Relaxed crystal structures

Sc2CrMoN5 (P63/mmc), relaxed in r2SCAN:
{"group": "P6_3/mmc", "cell": {"a": 3.148, "c": 22.56}, "sites": [["Sc", "4f", "1/3", "2/3", 0.6196], ["Cr", "2b", 0, 0, 0.25], ["Mo", "2a", 0, 0, 0], ["N", "2c", "1/3", "2/3", 0.25], ["N", "4e", 0, 0, 0.1633], ["N", "4f", "1/3", "2/3", 0.0518]]}

Sc2CrMoN5 (P-1), relaxed in r2SCAN:
{"group": "P-1", "cell": {"a": 5.376, "b": 5.383, "c": 8.373, "alpha": 66.68, "beta": 113.86, "gamma": 99.2}, "sites": [["Mo", "2i", 0.3403, 0.1904, 0.7872], ["Cr", "2i", 0.795, 0.4289, 0.5951], ["Sc", "2i", 0.3955, 0.1808, 0.3021], ["Sc", "2i", 0.8111, 0.4066, 0.0962], ["N", "2i", 0.9845, 0.9727, 0.2568], ["N", "2i", 0.4286, 0.19, 0.0499], ["N", "2i", 0.4304, 0.2232, 0.5623], ["N", "2i", 0.7902, 0.4428, 0.8314], ["N", "2i", 0.7949, 0.4393, 0.3427]]}

Sc2CrMoN5 (C2/m), relaxed in r2SCAN:
{"group": "C2/m", "cell": {"a": 22.168, "b": 3.157, "c": 5.98, "beta": 99.02}, "sites": [["Mo", "4i", 0.0539, 0, 0.2831], ["Sc", "4i", 0.1005, 0.5, 0.8283], ["Sc", "4i", 0.1979, 0, 0.5796], ["Cr", "4i", 0.2057, 0, 0.105], ["N", "4i", 0.0061, 0.5, 0.2442], ["N", "4i", 0.108, 0, 0.0798], ["N", "4i", 0.0961, 0, 0.5672], ["N", "4i", 0.2069, 0.5, 0.3353], ["N", "4i", 0.1988, 0.5, 0.8591]]}

Sc2CrMoN5 (P-1), relaxed in r2SCAN:
{"group": "P-1", "cell": {"a": 6.131, "b": 6.132, "c": 25.291, "alpha": 83.05, "beta": 83.1, "gamma": 60.02}, "sites": [["Sc", "1a", 0, 0, 0], ["Sc", "1b", 0, 0, 0.5], ["Sc", "1c", 0, 0.5, 0], ["Sc", "1d", 0.5, 0, 0], ["Sc", "2i", 0.098, 0.6027, 0.1952], ["Sc", "2i", 0.2047, 0.6976, 0.3998], ["Sc", "2i", 0.2061, 0.1975, 0.3991], ["Sc", "2i", 0.3046, 0.7973, 0.6034], ["Sc", "2i", 0.395, 0.403, 0.8017], ["Sc", "2i", 0.3968, 0.8986, 0.8007], ["Cr", "2i", 0.1089, 0.606, 0.7027], ["Cr", "2i", 0.1181, 0.0799, 0.7018], ["Cr", "2i", 0.2021, 0.1979, 0.9011], ["Cr", "2i", 0.4108, 0.8992, 0.3004], ["Mo", "2i", 0.1272, 0.1241, 0.1239], ["Mo", "2i", 0.3226, 0.3259, 0.5264], ["Mo", "2i", 0.3518, 0.4363, 0.297], ["Mo", "2i", 0.4752, 0.4751, 0.0748], ["N", "2i", 0.0519, 0.0506, 0.3452], ["N", "2i", 0.052, 0.0516, 0.8534], ["N", "2i", 0.0516, 0.5436, 0.8533], ["N", "2i", 0.061, 0.5471, 0.3449], ["N", "2i", 0.1437, 0.6523, 0.0518], ["N", "2i", 0.1501, 0.1495, 0.0509], ["N", "2i", 0.15, 0.1513, 0.5515], ["N", "2i", 0.1507, 0.6471, 0.5515], ["N", "2i", 0.2493, 0.2509, 0.7489], ["N", "2i", 0.2554, 0.7382, 0.2521], ["N", "2i", 0.2584, 0.2561, 0.2534], ["N", "2i", 0.2657, 0.7433, 0.7468], ["N", "2i", 0.3476, 0.3474, 0.9482], ["N", "2i", 0.3478, 0.8561, 0.9483], ["N", "2i", 0.3498, 0.3492, 0.4514], ["N", "2i", 0.353, 0.8489, 0.4486], ["N", "2i", 0.452, 0.4503, 0.1475], ["N", "2i", 0.4562, 0.4562, 0.658], ["N", "2i", 0.4563, 0.949, 0.1468], ["N", "2i", 0.4566, 0.9318, 0.6572]]}

Sc2CrMoN5 (P21/c), relaxed in r2SCAN:
{"group": "P2_1/c", "cell": {"a": 5.196, "b": 13.032, "c": 5.878, "beta": 106.32}, "sites": [["Sc", "2a", 0, 0, 0], ["Sc", "2c", 0, 0, 0.5], ["Sc", "4e", 0.0067, 0.2659, 0.252], ["Mo", "4e", 0.5108, 0.1284, 0.1247], ["Cr", "4e", 0.5232, 0.1039, 0.6301], ["N", "4e", 0.3429, 0.2513, 0.0868], ["N", "4e", 0.7322, 0.9357, 0.1788], ["N", "4e", 0.7002, 0.9559, 0.6815], ["N", "4e", 0.2156, 0.853, 0.0402], ["N", "4e", 0.2122, 0.8534, 0.5641]]}

Sc2CrMoN5 (P3m1), relaxed in r2SCAN:
{"group": "P3m1", "cell": {"a": 3.042, "c": 90.832}, "sites": [["N", "1a", 0, 0, 0], ["Mo", "1c", "2/3", "1/3", 0.0137], ["N", "1a", 0, 0, 0.027], ["N", "1a", 0, 0, 0.0422], ["Mo", "1b", "1/3", "2/3", 0.0554], ["N", "1a", 0, 0, 0.0687], ["N", "1a", 0, 0, 0.084], ["Mo", "1c", "2/3", "1/3", 0.0972], ["N", "1a", 0, 0, 0.1105], ["N", "1a", 0, 0, 0.1257], ["Mo", "1b", "1/3", "2/3", 0.139], ["N", "1a", 0, 0, 0.1523], ["N", "1a", 0, 0, 0.1675], ["Mo", "1c", "2/3", "1/3", 0.1808], ["N", "1a", 0, 0, 0.1941], ["N", "1a", 0, 0, 0.2093], ["Mo", "1b", "1/3", "2/3", 0.2226], ["N", "1a", 0, 0, 0.2359], ["N", "1a", 0, 0, 0.2511], ["Mo", "1c", "2/3", "1/3", 0.2644], ["N", "1a", 0, 0, 0.2777], ["N", "1a", 0, 0, 0.2928], ["Mo", "1b", "1/3", "2/3", 0.3061], ["N", "1a", 0, 0, 0.3201], ["N", "1a", 0, 0, 0.3347], ["Sc", "1c", "2/3", "1/3", 0.3482], ["N", "1b", "1/3", "2/3", 0.3628], ["Cr", "1a", 0, 0, 0.3754], ["N", "1c", "2/3", "1/3", 0.3882], ["Sc", "1b", "1/3", "2/3", 0.4024], ["N", "1a", 0, 0, 0.4171], ["Sc", "1c", "2/3", "1/3", 0.4316], ["N", "1b", "1/3", "2/3", 0.446], ["Cr", "1a", 0, 0, 0.4586], ["N", "1c", "2/3", "1/3", 0.4714], ["Sc", "1b", "1/3", "2/3", 0.4856], ["N", "1a", 0, 0, 0.5003], ["Sc", "1c", "2/3", "1/3", 0.5148], ["N", "1b", "1/3", "2/3", 0.5293], ["Cr", "1a", 0, 0, 0.5419], ["N", "1c", "2/3", "1/3", 0.5546], ["Sc", "1b", "1/3", "2/3", 0.5689], ["N", "1a", 0, 0, 0.5836], ["Sc", "1c", "2/3", "1/3", 0.598], ["N", "1b", "1/3", "2/3", 0.6125], ["Cr", "1a", 0, 0, 0.6251], ["N", "1c", "2/3", "1/3", 0.6379], ["Sc", "1b", "1/3", "2/3", 0.6521], ["N", "1a", 0, 0, 0.6668], ["Sc", "1c", "2/3", "1/3", 0.6813], ["N", "1b", "1/3", "2/3", 0.6957], ["Cr", "1a", 0, 0, 0.7083], ["N", "1c", "2/3", "1/3", 0.7211], ["Sc", "1b", "1/3", "2/3", 0.7353], ["N", "1a", 0, 0, 0.75], ["Sc", "1c", "2/3", "1/3", 0.7645], ["N", "1b", "1/3", "2/3", 0.7789], ["Cr", "1a", 0, 0, 0.7916], ["N", "1c", "2/3", "1/3", 0.8043], ["Sc", "1b", "1/3", "2/3", 0.8185], ["N", "1a", 0, 0, 0.8332], ["Sc", "1c", "2/3", "1/3", 0.8477], ["N", "1b", "1/3", "2/3", 0.8622], ["Cr", "1a", 0, 0, 0.8748], ["N", "1c", "2/3", "1/3", 0.8875], ["Sc", "1b", "1/3", "2/3", 0.9017], ["N", "1a", 0, 0, 0.9165], ["Sc", "1c", "2/3", "1/3", 0.9308], ["N", "1b", "1/3", "2/3", 0.9456], ["Cr", "1a", 0, 0, 0.9578], ["N", "1c", "2/3", "1/3", 0.971], ["Sc", "1b", "1/3", "2/3", 0.9845]]}

Sc2CrMoN5 (P2/m), relaxed in r2SCAN:
{"group": "P2/m", "cell": {"a": 5.232, "b": 3.04, "c": 46.901, "beta": 92.06}, "sites": [["N", "2m", 0.0048, 0, 0.0147], ["N", "2n", 0.5049, 0.5, 0.0148], ["Mo", "2m", 0.3471, 0, 0.0407], ["Mo", "2n", 0.8461, 0.5, 0.0405], ["N", "2m", 0.0194, 0, 0.0661], ["N", "2n", 0.5236, 0.5, 0.0666], ["N", "2m", 0.0293, 0, 0.0955], ["N", "2n", 0.5337, 0.5, 0.0962], ["Mo", "2m", 0.71, 0, 0.1229], ["Mo", "2n", 0.2035, 0.5, 0.1214], ["N", "2m", 0.0567, 0, 0.1462], ["N", "2n", 0.5395, 0.5, 0.1483], ["Sc", "2m", 0.3777, 0, 0.177], ["N", "2m", 0.7184, 0, 0.2107], ["N", "2n", 0.2482, 0.5, 0.2068], ["Cr", "2m", 0.0697, 0, 0.2284], ["Cr", "2n", 0.5822, 0.5, 0.2277], ["N", "2m", 0.4146, 0, 0.2547], ["N", "2n", 0.9197, 0.5, 0.254], ["Sc", "2m", 0.7592, 0, 0.2819], ["Sc", "2n", 0.2605, 0.5, 0.2817], ["N", "2m", 0.1013, 0, 0.3103], ["N", "2n", 0.6027, 0.5, 0.3101], ["Sc", "2m", 0.4454, 0, 0.3385], ["Sc", "2n", 0.9459, 0.5, 0.3385], ["N", "2m", 0.7868, 0, 0.3664], ["N", "2n", 0.2873, 0.5, 0.3663], ["Cr", "2m", 0.1296, 0, 0.391], ["Cr", "2n", 0.6297, 0.5, 0.391], ["N", "2m", 0.4722, 0, 0.4156], ["N", "2n", 0.9723, 0.5, 0.4156], ["Sc", "2m", 0.8137, 0, 0.4434], ["Sc", "2n", 0.3138, 0.5, 0.4434], ["N", "2m", 0.1573, 0, 0.4717], ["N", "2n", 0.6573, 0.5, 0.4717], ["Sc", "1g", 0.5, 0, 0.5], ["Sc", "1f", 0, 0.5, 0.5]]}

Sc2CrMoN5 (P-1), relaxed in r2SCAN:
{"group": "P-1", "cell": {"a": 6.043, "b": 5.47, "c": 6.754, "alpha": 80.84, "beta": 102.09, "gamma": 74.05}, "sites": [["Mo", "2i", 0.7709, 0.6392, 0.8283], ["Cr", "2i", 0.2968, 0.6184, 0.8037], ["Sc", "2i", 0.3935, 0.7918, 0.374], ["Sc", "2i", 0.8982, 0.8026, 0.3829], ["N", "2i", 0.2514, 0.5022, 0.5061], ["N", "2i", 0.1362, 0.3494, 0.8986], ["N", "2i", 0.6398, 0.3597, 0.8953], ["N", "2i", 0.0583, 0.1175, 0.3041], ["N", "2i", 0.5418, 0.1106, 0.297]]}

Sc2CrMoN5 (P21/m), relaxed in r2SCAN:
{"group": "P2_1/m", "cell": {"a": 5.985, "b": 3.163, "c": 22.154, "beta": 97.43}, "sites": [["Sc", "2e", 0.0329, 0.25, 0.3524], ["Sc", "2e", 0.3255, 0.25, 0.9467], ["Sc", "2e", 0.6529, 0.25, 0.5496], ["Sc", "2e", 0.7146, 0.25, 0.7476], ["Cr", "2e", 0.1498, 0.25, 0.548], ["Cr", "2e", 0.563, 0.25, 0.3561], ["Mo", "2e", 0.1941, 0.25, 0.0994], ["Mo", "2e", 0.7499, 0.25, 0.2068], ["N", "2e", 0.0269, 0.25, 0.2507], ["N", "2e", 0.0892, 0.25, 0.4515], ["N", "2e", 0.209, 0.25, 0.64], ["N", "2e", 0.2826, 0.25, 0.8408], ["N", "2e", 0.4106, 0.25, 0.0467], ["N", "2e", 0.5389, 0.25, 0.2598], ["N", "2e", 0.6075, 0.25, 0.4498], ["N", "2e", 0.69, 0.25, 0.6504], ["N", "2e", 0.7723, 0.25, 0.8531], ["N", "2e", 0.9198, 0.25, 0.0576]]}
